Relaxed surfaces of Mg2Zn11 (Pm-3)

Miller indices refer to the conventional cell with roughly a = 8.4 Å. A slab's termination, or an adsorbate's site, needn't be the most stable one. Unless it was free, the lattice is the bulk crystal's, which may come from another functional.

A (311) slab (30 Mg and 165 Zn atoms), relaxed in r2SCAN+rVV10 with the first 85 atoms held:
195
Lattice="11.823 0 0 5.9115 19.6063 0 0 0 28.3858" pbc="T T F"
Mg 2.956 1.966 11.431
Zn 8.401 5.912 11.406
Zn 10.89 10.79 11.541
Zn 5.912 5.347 11.672
Zn 6.844 19.511 11.803
Zn 3.422 4.782 11.939
Mg 8.867 8.728 11.913
Zn 12.776 4.485 12.079
Zn 13.826 14.288 12.079
Zn 9.242 18.602 12.063
Zn 11.823 18.643 12.15
Zn 14.404 18.602 12.063
Zn 4.354 7.318 12.201
Zn 10.266 0.846 12.336
Mg 10.041 3.735 12.432
Zn 5.912 9.364 12.382
Mg 10.65 13.538 12.432
Zn 4.553 13.705 12.353
Zn 7.27 13.705 12.353
Zn 16.802 17.824 12.599
Zn 5.287 3.095 12.734
Zn 11.823 8.686 12.702
Zn 8.867 15.725 12.892
Zn 2.956 9.228 12.973
Zn 12.448 2.252 13.131
Zn 11.823 16.268 13.163
Zn 6.844 7.13 13.266
Mg 7.694 1.612 13.433
Mg 12.997 11.415 13.433
Zn 7.469 4.501 13.529
Zn 4.553 11.248 13.512
Zn 7.27 11.248 13.512
Zn 5.912 15.589 13.483
Zn 11.823 6.31 13.716
Zn 7.469 17.635 13.664
Zn 4.958 0.862 13.786
Zn 2.581 6.351 13.802
Zn 9.242 6.351 13.802
Zn 9.821 10.665 13.786
Zn 2.49 0.565 13.927
Mg 14.779 16.225 13.952
Zn 4.979 5.443 14.062
Zn 0 0 14.193
Zn 12.756 14.164 14.324
Mg 2.956 3.381 14.434
Zn 15.245 19.041 14.459
Zn 7.914 8.941 14.599
Zn 8.492 13.255 14.583
Zn 15.154 13.255 14.583
Zn 12.776 18.744 14.599
Zn 10.266 1.971 14.722
Zn 5.912 13.296 14.67
Zn 11.823 4.017 14.903
Zn 10.465 8.358 14.874
Zn 13.181 8.358 14.874
Zn 10.266 15.105 14.856
Mg 4.738 8.191 14.953
Mg 10.041 17.994 14.953
Zn 10.89 12.476 15.119
Zn 5.912 3.339 15.223
Zn 5.287 17.354 15.255
Zn 14.779 10.378 15.412
Zn 8.867 3.881 15.494
Zn 5.912 10.92 15.684
Zn 12.448 16.511 15.652
Zn 0.933 1.783 15.787
Zn 10.465 5.901 16.032
Zn 13.181 5.901 16.032
Mg 7.085 6.068 15.954
Zn 11.823 10.242 16.004
Mg 7.694 15.871 15.954
Zn 7.469 18.76 16.05
Zn 5.912 0.963 16.236
Zn 13.38 12.288 16.184
Zn 3.331 1.004 16.323
Zn 8.492 1.004 16.323
Zn 3.909 5.318 16.307
Zn 4.958 15.121 16.307
Zn 14.313 14.824 16.447
Mg 8.867 10.878 16.473
Zn 10.89 0.095 16.583
Zn 11.823 14.259 16.714
Zn 6.844 8.817 16.845
Zn 9.333 13.694 16.98
Mg 14.779 17.64 16.954
Zn 16.244 18.048 7.354
Zn 11.732 0.483 7.765
Zn 5.433 13.683 7.852
Zn 9.074 0.441 8.063
Zn 6.778 17.707 8.127
Zn 6.013 7.684 8.331
Mg 7.413 2.637 8.421
Zn 7.38 15.269 8.381
Zn 1.291 2.421 8.502
Zn 10.45 2.553 8.453
Mg 7.711 12.392 8.613
Zn 4.859 16.022 8.748
Zn 14.349 17.042 8.7
Zn 14.294 11.122 8.843
Zn 4.912 11.463 8.76
Zn 9.175 17.061 8.772
Zn 3.767 1.814 8.901
Zn 11.863 10.701 8.874
Zn 11.779 17.042 8.855
Mg 8.841 7.485 9.011
Zn 6.925 5.402 9.09
Zn 9.442 10.204 9.282
Zn 2.598 4.34 9.417
Zn 9.352 4.561 9.434
Mg 14.802 14.007 9.363
Zn 7.938 19.585 9.391
Zn 6.95 9.832 9.549
Zn 11.886 4.418 9.588
Zn 10.347 12.604 9.632
Zn 13.121 19.109 9.625
Zn 4.346 6.228 9.664
Zn 10.468 19.086 9.736
Zn 5.078 3.703 9.817
Mg 4.107 9.064 9.912
Zn 11.807 14.689 9.898
Mg 16.507 18.723 10.05
Zn 11.227 8.508 10.104
Zn 5.892 14.276 10.329
Zn 8.869 14.548 10.35
Zn 8.795 1.418 10.49
Mg 13.565 6.867 10.634
Zn 12.749 12.465 10.619
Zn 11.765 1.989 10.654
Zn 5.907 1.392 10.789
Zn 6.549 7.606 10.759
Zn 13.324 9.792 10.901
Mg 7.121 16.805 10.884
Zn 10.414 16.581 11.034
Zn 13.208 16.599 11.025
Zn 7.488 3.445 11.121
Zn 10.885 6.257 11.16
Zn 5.912 11.718 11.152
Zn 15.738 16.013 11.222
Zn 8.52 11.642 11.313
Zn 15.121 11.654 11.298
Zn 2.614 7.952 17.088
Zn 9.215 7.965 17.073
Zn 1.996 3.593 17.164
Zn 11.823 7.888 17.234
Zn 6.849 13.35 17.226
Zn 10.247 16.162 17.265
Zn 4.527 3.007 17.361
Zn 7.321 3.026 17.352
Mg 10.613 2.802 17.502
Zn 4.411 9.814 17.485
Zn 11.186 12 17.626
Zn 11.828 18.214 17.597
Zn 5.969 17.618 17.731
Zn 4.985 7.141 17.767
Mg 4.17 12.74 17.752
Zn 8.94 18.188 17.895
Zn 8.866 5.059 18.036
Zn 11.843 5.331 18.057
Mg 1.228 0.883 18.336
Zn 6.508 11.098 18.282
Zn 5.928 4.917 18.488
Mg 13.628 10.542 18.474
Zn 12.657 15.903 18.569
Zn 7.266 0.521 18.65
Zn 13.389 13.378 18.722
Zn 4.613 0.497 18.761
Zn 7.387 7.002 18.754
Zn 10.785 9.774 18.837
Zn 5.849 15.189 18.798
Zn 9.797 0.021 18.995
Mg 2.933 5.599 19.023
Zn 8.382 15.045 18.952
Zn 15.137 15.267 18.969
Zn 8.292 9.402 19.103
Zn 10.809 14.205 19.296
Mg 8.893 12.121 19.374
Zn 5.955 2.564 19.531
Zn 3.44 8.484 19.543
Zn 5.871 8.905 19.512
Zn 13.967 17.793 19.485
Zn 8.56 2.545 19.614
Zn 12.876 3.585 19.638
Zn 12.823 8.143 19.626
Zn 3.386 2.564 19.686
Mg 10.024 7.214 19.772
Zn 7.285 17.054 19.933
Zn 16.443 17.185 19.884
Zn 10.354 4.337 20.005
Mg 10.322 16.969 19.965
Zn 11.722 11.923 20.055
Zn 10.956 1.9 20.259
Zn 8.661 19.166 20.323
Zn 12.302 5.924 20.534
Zn 6.002 19.124 20.621
Zn 1.49 1.559 21.032

A (320) slab (30 Mg and 165 Zn atoms), relaxed in r2SCAN+rVV10 with the first 74 atoms held:
195
Lattice="8.3602 0 0 0 30.143 0 0 0 26.7916" pbc="T T F"
Zn 2.861 8.602 11.139
Zn 5.499 8.602 11.139
Zn 4.18 19.708 11.136
Zn 1.978 21.296 11.139
Zn 6.382 21.296 11.139
Zn 1.825 4.131 11.289
Zn 6.535 4.131 11.289
Mg 0 23.408 11.316
Mg 4.18 26.426 11.299
Zn 1.825 18.762 11.583
Zn 6.535 18.762 11.583
Zn 4.18 15.109 11.825
Zn 0 26.759 11.797
Zn 4.18 3.354 11.991
Zn 0 14.632 12.143
Zn 0 1.907 12.199
Zn 1.348 6.956 12.236
Zn 7.012 6.956 12.236
Zn 4.18 22.028 12.236
Zn 0 12.005 12.274
Zn 0 29.423 12.33
Zn 4.18 10.558 12.482
Zn 4.18 28.946 12.648
Zn 0 17.296 12.676
Zn 1.825 25.293 12.89
Zn 6.535 25.293 12.89
Zn 1.825 9.781 13.184
Zn 6.535 9.781 13.184
Mg 4.18 17.629 13.174
Mg 0 20.647 13.157
Zn 2.861 5.31 13.334
Zn 5.499 5.31 13.334
Zn 1.978 22.759 13.334
Zn 6.382 22.759 13.334
Zn 4.18 24.347 13.337
Mg 2.52 12.753 13.396
Mg 5.84 12.753 13.396
Zn 1.921 27.824 13.396
Zn 6.439 27.824 13.396
Zn 4.18 1.159 13.454
Zn 1.978 2.746 13.458
Zn 6.382 2.746 13.458
Zn 2.861 20.195 13.458
Zn 5.499 20.195 13.458
Mg 0 4.859 13.635
Mg 4.18 7.877 13.617
Zn 1.825 15.725 13.608
Zn 6.535 15.725 13.608
Zn 1.825 0.212 13.902
Zn 6.535 0.212 13.902
Zn 0 8.209 14.116
Zn 4.18 26.703 14.144
Zn 4.18 14.947 14.31
Zn 0 13.501 14.518
Zn 0 26.226 14.461
Zn 4.18 3.478 14.555
Zn 0 10.873 14.649
Zn 1.348 18.55 14.555
Zn 7.012 18.55 14.555
Zn 0 23.598 14.593
Zn 4.18 22.152 14.8
Zn 4.18 10.396 14.967
Zn 0 28.89 14.994
Zn 1.825 6.744 15.208
Zn 6.535 6.744 15.208
Mg 0 2.097 15.476
Zn 1.825 21.374 15.502
Zn 6.535 21.374 15.502
Mg 4.18 29.222 15.493
Zn 1.978 4.21 15.653
Zn 6.382 4.21 15.653
Zn 4.18 5.797 15.656
Zn 2.861 16.904 15.652
Zn 5.499 16.904 15.652
Zn 0 3.609 7.436
Zn 0 6.085 7.666
Zn 4.18 17.655 7.896
Zn 0 8.598 7.972
Zn 4.18 5.798 8.295
Zn 1.901 2.07 8.354
Zn 6.46 2.07 8.354
Zn 4.18 1.027 8.609
Zn 2.858 12.295 8.574
Zn 5.502 12.295 8.574
Zn 2.003 16.866 8.638
Zn 6.357 16.866 8.638
Mg 4.18 24.719 8.624
Zn 2.088 29.697 8.633
Zn 6.272 29.697 8.633
Zn 1.966 4.628 8.676
Zn 6.394 4.628 8.676
Zn 2.013 9.806 8.713
Zn 6.347 9.806 8.713
Mg 2.519 19.712 8.734
Mg 5.841 19.712 8.734
Zn 2.87 27.192 8.734
Zn 5.49 27.192 8.734
Mg 0 27.744 8.685
Zn 4.18 8.22 8.803
Mg 4.18 14.855 8.828
Mg 0 11.81 8.885
Zn 1.921 7.181 8.954
Zn 6.44 7.181 8.954
Zn 1.411 22.71 9.022
Zn 6.949 22.71 9.022
Zn 4.18 3.455 9.398
Zn 4.18 21.986 9.421
Zn 0 15.402 9.466
Zn 4.18 10.469 9.79
Zn 0 18.031 9.793
Zn 0 20.579 9.764
Zn 1.343 25.488 9.824
Zn 7.017 25.488 9.824
Zn 0 0.388 9.861
Zn 0 3.009 9.925
Zn 4.18 29.035 10.044
Zn 0 5.733 10.322
Zn 1.755 13.747 10.366
Zn 6.606 13.747 10.366
Zn 4.18 17.3 10.479
Mg 0 9.083 10.853
Zn 1.889 28.366 10.899
Zn 6.471 28.366 10.899
Mg 4.18 6.086 10.984
Zn 2.019 11.216 11.01
Zn 6.341 11.216 11.01
Zn 4.18 12.776 10.985
Zn 2.854 23.828 10.956
Zn 5.506 23.828 10.956
Mg 2.545 1.113 11.074
Mg 5.816 1.113 11.074
Zn 1.901 16.237 11.143
Zn 6.459 16.237 11.143
Zn 1.918 9.219 15.67
Zn 6.443 9.219 15.67
Mg 2.537 24.422 15.717
Mg 5.824 24.422 15.717
Zn 2.851 1.689 15.826
Zn 5.509 1.689 15.826
Zn 4.18 12.761 15.843
Zn 1.992 14.317 15.825
Zn 6.368 14.317 15.825
Mg 4.18 19.429 15.798
Zn 1.88 27.323 15.93
Zn 6.48 27.323 15.93
Mg 0 16.441 15.951
Zn 1.843 11.773 16.16
Zn 6.517 11.773 16.16
Zn 4.18 8.205 16.371
Zn 0 19.773 16.465
Zn 4.18 26.606 16.619
Zn 0 22.482 16.843
Zn 1.361 0.027 16.98
Zn 6.999 0.027 16.98
Zn 0 4.943 17.001
Zn 0 7.48 17.024
Zn 0 25.125 17.007
Zn 4.18 15.022 17.076
Zn 0 10.024 17.217
Zn 4.18 3.573 17.365
Zn 4.18 22.081 17.392
Zn 1.405 2.791 17.764
Zn 6.955 2.791 17.764
Zn 1.917 18.36 17.825
Zn 6.443 18.36 17.825
Mg 2.487 5.917 18.006
Mg 5.873 5.917 18.006
Zn 4.18 17.326 17.955
Zn 2.029 15.782 18.083
Zn 6.331 15.782 18.083
Zn 1.963 20.889 18.128
Zn 6.397 20.889 18.128
Mg 0 27.945 18.095
Zn 2.84 28.504 18.122
Zn 5.52 28.504 18.122
Mg 4.18 0.839 18.156
Mg 4.18 10.733 18.154
Mg 0 13.865 18.186
Zn 4.18 24.468 18.18
Zn 2.072 25.967 18.22
Zn 6.288 25.967 18.22
Zn 2.011 8.816 18.291
Zn 6.349 8.816 18.291
Zn 2.818 13.26 18.27
Zn 5.542 13.26 18.27
Zn 1.897 23.42 18.381
Zn 6.463 23.42 18.381
Zn 4.18 19.74 18.477
Zn 1.361 11.361 18.785
Zn 6.999 11.361 18.785
Zn 0 16.94 18.827
Zn 4.18 7.879 18.949
Zn 0 19.435 19.141
Zn 4.18 26.765 19.318
Zn 0 21.91 19.351

A (110) slab (12 Mg and 66 Zn atoms), relaxed in r2SCAN+rVV10 with the first 29 atoms held:
78
Lattice="8.3602 0 0 0 11.823 0 0 0 26.5883" pbc="T T F"
Zn 1.921 0 11.514
Zn 6.439 0 11.514
Zn 1.825 2.581 11.514
Zn 6.535 2.581 11.514
Zn 4.18 5.912 11.514
Zn 1.825 9.242 11.514
Zn 6.535 9.242 11.514
Zn 4.18 8.401 12.139
Zn 1.978 6.844 12.447
Zn 6.382 6.844 12.447
Zn 4.18 10.87 12.468
Mg 0 4.738 12.688
Zn 0 1.358 12.873
Zn 0 10.465 12.873
Zn 2.861 4.354 13.072
Zn 5.499 4.354 13.072
Mg 4.18 1.782 13.297
Zn 0 7.914 13.517
Zn 4.18 6.536 14.004
Zn 1.825 0 14.095
Zn 6.535 0 14.095
Zn 1.348 2.956 14.47
Zn 7.012 2.956 14.47
Mg 2.52 8.867 14.47
Mg 5.84 8.867 14.47
Zn 1.825 5.912 14.845
Zn 6.535 5.912 14.845
Zn 4.18 11.199 14.936
Zn 0 9.821 15.423
Zn 2.967 10.183 7.206
Zn 5.393 10.183 7.206
Mg 4.18 7.686 7.429
Zn 4.18 0.53 7.965
Zn 1.314 5.981 8.297
Zn 7.046 5.981 8.297
Zn 1.31 8.901 8.511
Zn 7.05 8.901 8.511
Mg 2.524 2.774 8.646
Mg 5.837 2.774 8.646
Zn 4.18 5.246 8.781
Zn 1.881 11.773 8.832
Zn 6.479 11.773 8.832
Zn 0 3.928 9.489
Mg 4.18 10.033 9.827
Zn 0 1.388 9.915
Zn 2.845 7.413 9.895
Zn 5.515 7.413 9.895
Zn 0 10.511 10.112
Mg 0 7.238 10.489
Zn 4.18 0.966 10.569
Zn 2.009 4.965 10.572
Zn 6.351 4.965 10.572
Zn 4.18 3.452 10.871
Mg 4.18 4.039 15.521
Zn 2.876 1.535 15.879
Zn 5.484 1.535 15.879
Zn 0 7.223 15.968
Zn 0 4.509 16.058
Mg 0 1.108 16.179
Zn 4.18 6.928 16.599
Zn 2.069 10.854 16.558
Zn 6.292 10.854 16.558
Zn 4.18 9.378 16.813
Zn 1.896 8.474 17.394
Zn 6.464 8.474 17.394
Zn 1.919 5.961 17.502
Zn 6.441 5.961 17.502
Zn 1.932 3.423 17.682
Zn 6.428 3.423 17.682
Zn 4.18 11.715 17.746
Zn 4.18 2.347 18.118
Zn 4.18 4.851 18.089
Zn 1.966 0.906 18.329
Zn 6.394 0.906 18.329
Mg 0 10.436 18.419
Zn 0 7.409 18.628
Zn 0 4.807 18.736
Zn 0 2.249 18.914

A (210) slab (18 Mg and 99 Zn atoms), relaxed in r2SCAN+rVV10 with the first 46 atoms held:
117
Lattice="8.3602 0 0 0 18.6939 0 0 0 26.5644" pbc="T T F"
Zn 2.861 3.839 11.093
Zn 5.499 3.839 11.093
Zn 0 13.237 11.068
Mg 0 3.354 11.336
Zn 1.825 8.294 11.499
Zn 6.535 8.294 11.499
Mg 4.18 6.35 11.693
Zn 0 15.814 11.927
Zn 4.18 1.869 12.078
Mg 2.52 11.216 12.078
Mg 5.84 11.216 12.078
Zn 0 6.618 12.229
Mg 4.18 16.082 12.463
Zn 1.825 14.139 12.657
Zn 6.535 14.139 12.657
Mg 0 0.385 12.82
Zn 1.825 5.029 13.131
Zn 6.535 5.029 13.131
Zn 0 9.196 13.088
Zn 2.861 18.594 13.063
Zn 5.499 18.594 13.063
Zn 1.978 2.459 13.258
Zn 6.382 2.459 13.258
Zn 4.18 8.683 13.344
Zn 0 11.819 13.284
Zn 4.18 13.281 13.257
Zn 4.18 4.034 13.458
Zn 1.921 7.478 13.947
Zn 6.439 7.478 13.947
Zn 1.348 16.824 13.947
Zn 7.012 16.824 13.947
Zn 4.18 10.921 14.437
Zn 4.18 1.674 14.638
Zn 0 3.136 14.611
Zn 4.18 6.272 14.55
Zn 1.978 12.496 14.637
Zn 6.382 12.496 14.637
Zn 0 5.759 14.806
Zn 1.825 9.926 14.763
Zn 6.535 9.926 14.763
Zn 2.861 15.055 14.832
Zn 5.499 15.055 14.832
Mg 0 14.57 15.075
Zn 1.825 0.816 15.238
Zn 6.535 0.816 15.238
Mg 4.18 17.567 15.432
Zn 4.18 16.704 7.232
Zn 1.987 15.819 7.843
Zn 6.373 15.819 7.843
Mg 4.18 13.954 8.016
Zn 4.18 9.267 8.205
Mg 2.5 18.638 8.32
Mg 5.86 18.638 8.32
Zn 0 14.275 8.556
Mg 4.18 4.954 8.871
Zn 1.446 2.94 9.003
Zn 6.914 2.94 9.003
Zn 0 16.886 9.115
Zn 2.836 7.413 9.195
Zn 5.524 7.413 9.195
Mg 0 7.949 9.249
Zn 4.18 2.161 9.291
Zn 1.804 12.491 9.324
Zn 6.556 12.491 9.324
Zn 2.072 9.941 9.387
Zn 6.288 9.941 9.387
Zn 4.18 11.495 9.449
Zn 0 0.741 9.479
Zn 4.18 16.134 9.787
Zn 1.351 5.601 10.112
Zn 7.009 5.601 10.112
Zn 1.93 14.942 10.272
Zn 6.43 14.942 10.272
Zn 0 10.628 10.685
Zn 4.18 18.441 10.663
Zn 4.18 13.666 10.798
Zn 2.013 1.264 10.907
Zn 6.347 1.264 10.907
Zn 4.18 9.17 10.907
Zn 1.805 17.398 10.985
Zn 6.555 17.398 10.985
Zn 0 8.249 15.593
Mg 2.541 3.763 15.837
Mg 5.819 3.763 15.837
Zn 4.18 13.017 15.996
Zn 0 17.807 15.988
Zn 1.892 6.61 16.344
Zn 6.468 6.61 16.344
Mg 4.18 8.672 16.344
Zn 0 1.785 16.743
Mg 0 11.714 16.915
Zn 2.807 11.138 16.953
Zn 5.554 11.138 16.953
Zn 0 4.38 17.084
Zn 4.18 5.855 17.118
Zn 2.02 13.65 17.087
Zn 6.34 13.65 17.087
Zn 4.18 1.293 17.227
Zn 4.18 15.188 17.191
Zn 1.927 16.243 17.196
Zn 6.433 16.243 17.196
Zn 1.373 9.203 17.521
Zn 6.987 9.203 17.521
Zn 1.965 0.034 17.787
Zn 6.395 0.034 17.787
Zn 0 14.716 17.979
Zn 4.18 17.52 18.083
Zn 4.18 3.597 18.336
Zn 1.894 2.511 18.437
Zn 6.466 2.511 18.437
Zn 2.067 5.023 18.451
Zn 6.293 5.023 18.451
Zn 0 17.165 18.593
Mg 0 6.975 18.659
Zn 2.882 7.522 18.658
Zn 5.478 7.522 18.658
Zn 0 0.891 19.152

A (100) slab (12 Mg and 66 Zn atoms), relaxed in r2SCAN+rVV10 with the first 38 atoms held:
78
Lattice="8.3602 0 0 0 8.3602 0 0 0 31.0403" pbc="T T F"
Zn 1.921 0 12.659
Zn 6.439 0 12.659
Zn 0 1.921 12.659
Mg 4.18 2.52 12.659
Zn 1.348 4.18 12.659
Zn 7.012 4.18 12.659
Mg 4.18 5.84 12.659
Zn 0 6.439 12.659
Zn 4.18 0 14.007
Zn 1.825 1.825 14.484
Zn 6.535 1.825 14.484
Zn 1.825 6.535 14.484
Zn 6.535 6.535 14.484
Zn 0 0 14.58
Zn 2.861 4.18 14.637
Zn 5.499 4.18 14.637
Mg 0 4.18 15.18
Zn 4.18 1.978 15.52
Zn 4.18 6.382 15.52
Mg 2.52 0 16.839
Mg 5.84 0 16.839
Zn 0 1.348 16.839
Zn 1.978 2.861 16.839
Zn 6.382 2.861 16.839
Zn 4.18 4.18 16.839
Zn 1.978 5.499 16.839
Zn 6.382 5.499 16.839
Zn 0 7.012 16.839
Zn 4.18 1.978 18.158
Zn 4.18 6.382 18.158
Mg 0 4.18 18.499
Zn 2.861 4.18 19.041
Zn 5.499 4.18 19.041
Zn 0 0 19.098
Zn 1.825 1.825 19.194
Zn 6.535 1.825 19.194
Zn 1.825 6.535 19.194
Zn 6.535 6.535 19.194
Zn 4.18 6.52 7.38
Zn 4.18 4.103 8.13
Zn 2.029 5.502 8.306
Zn 6.331 5.502 8.306
Zn 2.002 2.856 8.384
Zn 6.359 2.856 8.384
Mg 2.452 0.016 8.505
Mg 5.908 0.016 8.505
Zn 0 1.412 8.638
Zn 0 6.92 8.722
Zn 4.18 2.033 9.66
Zn 4.18 6.29 9.947
Mg 0 4.178 9.996
Zn 2.883 4.172 10.633
Zn 5.477 4.172 10.633
Zn 0 0.018 10.821
Zn 1.856 1.858 10.847
Zn 6.505 1.858 10.847
Zn 1.808 6.48 10.817
Zn 6.552 6.48 10.817
Zn 4.18 0.05 11.253
Zn 4.18 0.004 19.676
Zn 1.944 0.012 21.026
Zn 6.416 0.012 21.026
Zn 0 1.917 21.023
Mg 4.18 2.566 20.996
Zn 1.363 4.178 21.026
Zn 6.997 4.178 21.026
Zn 0 6.443 20.991
Mg 4.18 5.847 21.129
Zn 4.18 0.002 22.457
Zn 1.777 1.915 22.924
Zn 6.583 1.915 22.924
Zn 1.965 6.605 22.88
Zn 6.395 6.605 22.88
Zn 0 8.324 22.866
Zn 2.879 4.278 23.196
Zn 5.481 4.278 23.196
Mg 0 4.589 23.437
Zn 4.18 2.205 23.707

A (320) slab (30 Mg and 165 Zn atoms), relaxed in r2SCAN+rVV10 with the first 65 atoms held:
195
Lattice="8.3602 0 0 0 30.143 0 0 0 25.7618" pbc="T T F"
Zn 2.861 15.558 10.794
Zn 5.499 15.558 10.794
Zn 4.18 26.665 10.79
Zn 1.978 28.252 10.794
Zn 6.382 28.252 10.794
Zn 1.825 11.087 10.944
Zn 6.535 11.087 10.944
Mg 0 0.222 10.971
Mg 4.18 3.239 10.953
Zn 1.825 25.718 11.238
Zn 6.535 25.718 11.238
Zn 0 3.572 11.452
Zn 4.18 22.065 11.48
Zn 4.18 10.31 11.646
Zn 0 21.588 11.797
Zn 0 8.863 11.853
Zn 1.348 13.912 11.891
Zn 7.012 13.912 11.891
Zn 0 18.961 11.929
Zn 4.18 28.984 11.891
Zn 0 6.236 11.985
Zn 4.18 17.514 12.136
Zn 4.18 5.759 12.303
Zn 0 24.253 12.33
Zn 1.825 2.107 12.544
Zn 6.535 2.107 12.544
Zn 1.825 16.737 12.838
Zn 6.535 16.737 12.838
Mg 4.18 24.585 12.829
Mg 0 27.603 12.812
Zn 4.18 1.16 12.992
Zn 2.861 12.266 12.988
Zn 5.499 12.266 12.988
Zn 1.978 29.715 12.989
Zn 6.382 29.715 12.989
Zn 1.921 4.637 13.05
Zn 6.439 4.637 13.05
Zn 4.18 8.115 13.109
Zn 1.978 9.702 13.112
Zn 6.382 9.702 13.112
Mg 2.52 19.709 13.05
Mg 5.84 19.709 13.05
Zn 2.861 27.151 13.113
Zn 5.499 27.151 13.113
Mg 0 11.815 13.289
Mg 4.18 14.833 13.272
Zn 1.825 22.681 13.263
Zn 6.535 22.681 13.263
Zn 1.825 7.168 13.557
Zn 6.535 7.168 13.557
Zn 4.18 3.516 13.798
Zn 0 15.165 13.771
Zn 4.18 21.903 13.964
Zn 0 3.039 14.116
Zn 0 0.412 14.247
Zn 4.18 10.434 14.21
Zn 0 20.457 14.172
Zn 1.348 25.506 14.21
Zn 7.012 25.506 14.21
Zn 0 17.829 14.304
Zn 4.18 29.108 14.455
Zn 0 5.703 14.649
Zn 4.18 17.353 14.621
Zn 1.825 13.7 14.863
Zn 6.535 13.7 14.863
Zn 4.18 5.768 7.092
Zn 0 25.794 7.427
Zn 0 12.947 7.477
Zn 0 28.329 7.541
Zn 0 15.51 7.622
Zn 1.494 21.209 7.623
Zn 6.867 21.209 7.623
Zn 4.18 24.546 7.569
Zn 4.18 12.746 7.943
Zn 1.792 23.796 7.884
Zn 6.568 23.796 7.884
Zn 0 0.778 8.024
Zn 2.065 6.508 8.237
Zn 6.295 6.508 8.237
Zn 2.825 19.229 8.179
Zn 5.535 19.229 8.179
Mg 4.18 1.497 8.309
Zn 2.866 4.006 8.284
Zn 5.494 4.006 8.284
Mg 0 4.529 8.312
Zn 4.18 7.983 8.316
Zn 1.947 9.065 8.276
Zn 6.413 9.065 8.276
Mg 2.475 26.69 8.291
Mg 5.885 26.69 8.291
Zn 1.957 11.592 8.368
Zn 6.403 11.592 8.368
Zn 2.011 16.713 8.351
Zn 6.349 16.713 8.351
Mg 0 18.733 8.438
Mg 4.18 21.82 8.415
Zn 2.009 29.594 8.413
Zn 6.351 29.594 8.413
Zn 1.95 14.124 8.54
Zn 6.41 14.124 8.54
Zn 4.18 15.171 8.461
Zn 4.18 10.411 9.013
Zn 0 22.244 9.247
Zn 4.18 28.812 9.214
Zn 0 10.197 9.326
Zn 0 7.483 9.399
Zn 4.18 17.45 9.36
Zn 1.408 2.343 9.457
Zn 6.952 2.343 9.457
Zn 0 24.693 9.694
Zn 4.18 5.834 9.835
Zn 0 27.186 9.862
Zn 0 12.753 10.06
Zn 4.18 24.286 10.086
Zn 1.842 20.644 10.31
Zn 6.518 20.644 10.31
Zn 1.859 5.063 10.482
Zn 6.501 5.063 10.482
Mg 0 15.988 10.478
Mg 4.18 13.024 10.621
Zn 1.997 18.12 10.629
Zn 6.363 18.12 10.629
Zn 4.18 19.691 10.612
Zn 2.841 0.637 10.655
Zn 5.52 0.637 10.655
Zn 1.942 23.199 10.701
Zn 6.419 23.199 10.701
Mg 2.541 7.915 10.823
Mg 5.819 7.915 10.823
Mg 0 9.006 15.115
Zn 1.665 28.323 15.083
Zn 6.695 28.323 15.083
Mg 4.18 6.032 15.193
Mg 2.538 1.306 15.302
Mg 5.822 1.306 15.302
Zn 1.992 11.181 15.306
Zn 6.368 11.181 15.306
Zn 1.899 16.222 15.309
Zn 6.461 16.222 15.309
Zn 4.18 12.721 15.376
Zn 1.997 21.27 15.442
Zn 6.363 21.27 15.442
Zn 2.851 23.812 15.358
Zn 5.509 23.812 15.358
Zn 2.85 8.652 15.489
Zn 5.511 8.652 15.489
Zn 4.18 19.7 15.471
Mg 4.18 26.38 15.464
Zn 1.868 4.157 15.59
Zn 6.492 4.157 15.59
Mg 0 23.549 15.889
Zn 4.18 15.154 15.977
Zn 1.792 18.723 16.055
Zn 6.568 18.723 16.055
Zn 0 26.614 16.343
Zn 4.18 3.422 16.373
Zn 1.501 6.785 16.471
Zn 6.859 6.785 16.471
Zn 0 1.81 16.608
Zn 0 11.942 16.639
Zn 0 14.511 16.652
Zn 4.18 22.003 16.654
Zn 0 29.285 16.808
Zn 0 17.152 16.981
Zn 4.18 10.526 17.076
Zn 4.18 29.038 17.121
Zn 1.931 25.292 17.422
Zn 6.429 25.292 17.422
Mg 0 20.575 17.518
Zn 1.672 9.976 17.563
Zn 6.688 9.976 17.563
Mg 4.18 17.661 17.64
Zn 1.969 27.82 17.606
Zn 6.391 27.82 17.606
Mg 2.491 12.87 17.706
Mg 5.869 12.87 17.706
Zn 1.956 22.681 17.742
Zn 6.404 22.681 17.742
Zn 4.18 1.348 17.844
Zn 2.054 2.772 17.828
Zn 6.306 2.772 17.828
Zn 2.897 5.193 17.839
Zn 5.463 5.193 17.839
Mg 4.18 7.739 17.832
Zn 1.997 15.695 17.834
Zn 6.363 15.695 17.834
Zn 4.18 24.189 17.847
Zn 1.946 0.231 17.899
Zn 6.414 0.231 17.899
Mg 0 4.755 17.857
Zn 2.841 20.222 17.892
Zn 5.519 20.222 17.892
Zn 0 8.169 17.958
Zn 4.18 26.659 18.146
Zn 4.18 14.927 18.58
